Relaxed structures: Fm-3m YSb(100) on Fm-3m MgO(100)

4 cells of YSb(100) on 9 of MgO(100), with [01-1] along [011]; the film is strained by +1.4% and +1.4% in the plane and −0.1% along its normal. The learned potential PET-MAD placed the film on the substrate, for up to three pairs of terminations. DFT then relaxed up to 6 Å on each side of the interface, with the rest of the substrate held and the rest of the film rigid, and the same atoms of each slab alone.

The strained slab of Fm-3m YSb(100) alone (16 Sb and 16 Y atoms), relaxed in r2SCAN+rVV10:
32
Lattice="8.8772 0 0 0 8.8772 0 0 0 23.04" pbc="T T F"
Sb 0.905 3.669 6.788
Sb 5.343 3.669 6.788
Sb 0.905 8.107 6.788
Sb 5.343 8.107 6.788
Y 3.124 1.449 7.017
Y 7.563 1.45 7.017
Y 3.124 5.888 7.018
Y 7.563 5.888 7.017
Y 0.907 3.667 9.931
Y 5.346 3.667 9.931
Y 0.907 8.106 9.931
Y 5.346 8.105 9.931
Sb 3.126 1.448 10.019
Sb 7.565 1.448 10.019
Sb 3.126 5.886 10.019
Sb 7.565 5.886 10.019
Sb 0.908 3.663 13.026
Sb 5.346 3.663 13.026
Sb 0.908 8.102 13.026
Sb 5.346 8.102 13.026
Y 3.13 1.444 13.1
Y 7.569 1.444 13.1
Y 3.13 5.883 13.1
Y 7.569 5.883 13.1
Y 0.905 3.664 16.007
Y 5.343 3.664 16.007
Y 0.905 8.103 16.007
Y 5.343 8.103 16.007
Sb 3.125 1.444 16.241
Sb 7.564 1.444 16.241
Sb 3.125 5.883 16.241
Sb 7.564 5.883 16.241
